Cubic Hf3TiCN3 from first principles

Hf3TiCN3 was built from Hf3ZrCN3 (Pm-3m; itself a constructed crystal) by replacing Zr by Ti.

Structure relaxed by r2SCAN in our DFT code. Relaxed separately: the hybrid HSE06 (our DFT code), PBEsol (our DFT code) and the machine-learned potential SevenNet-l3i5.

Computing times, on virtual CPUs of a shared AMD EPYC server
Method | k-points | One run
r2SCAN (our DFT code) | 9×9×9 | 35 s on 1 CPU
r2SCAN (VASP) | 9×9×9 | not given
PBEsol (our DFT code) | 9×9×9 | 22 s on 1 CPU
r2SCAN+SOC (our DFT code) | 9×9×9 | 59 s on 1 CPU
OFR2 (VASP) | 9×9×9 | not given
HSE06 (our DFT code) | 7×7×7 | 37 s on 4 CPUs
SevenNet-l3i5 | n/a | under 1 s on 1 CPU
PBEsol+DMFT (w2dynamics) | 14×14×14 | not given
One run is the wall time to compute the 8-atom cell from scratch, at fixed geometry with those k-points, plus any analysis of its bands, orbitals and charges, which differs between methods. DMFT's k-points and times are for primitive cells, which can have fewer atoms, and one run covers its bands and all the iterations of its loop.

The formation energy's elemental references include diamond-cubic C. HSE06 tends to make a metal's bands too wide and its moments too large, so a GGA is often nearer to measurement. The density of states is a broadened average over interpolated bands, and can be 20% or more from the value at the Fermi level itself.

data_Hf3TiCN3
_symmetry_space_group_name_H-M 'Pm-3m'
_symmetry_Int_Tables_number 221
_cell_length_a 4.501
_cell_length_b 4.501
_cell_length_c 4.501
_cell_angle_alpha 90
_cell_angle_beta 90
_cell_angle_gamma 90
loop_
_atom_site_label
_atom_site_fract_x
_atom_site_fract_y
_atom_site_fract_z
C1 0.5 0.5 0.5
N1 0 0 0.5
Ti1 0 0 0
Hf1 0 0.5 0.5

Property | r2SCAN | HSE06 | PBEsol | SevenNet-l3i5
Formation energy (eV/atom) | −1.717 | −1.607 | −1.662 | −1.571
Volume per atom (Å³) | 11.40 | 11.34 | 11.20 | 11.51
Bulk modulus (GPa) | n/a | n/a | 274 | 274
Density of states at E_F (states/eV per atom) | 0.36 | 0.27 | 0.35 | n/a
Shear modulus (GPa) | n/a | n/a | 185 | 145
Debye temperature from elasticity (K) | n/a | n/a | 582 | 521
Highest phonon at Γ (cm⁻¹) | n/a | n/a | 612 | 557

It has no band gap in r2SCAN, and the states at the Fermi level are mainly Ti d and Hf d. It has none in HSE06 either. Dynamical mean-field theory (PBEsol+DMFT in w2dynamics; U = 4.6 eV and J = 0.57 eV on Ti d; a static U of 6 eV on N p) describes the paramagnet at 600 K. Such results depend on U and J, and some true Mott insulators stay metals. The paramagnet is a Fermi liquid. It has a mass enhancement of 1.2 and no large unscreened d moment.

At 0 K, PBEsol finds an imaginary vibration in a supercell of 216 atoms, which may only come from too few k-points.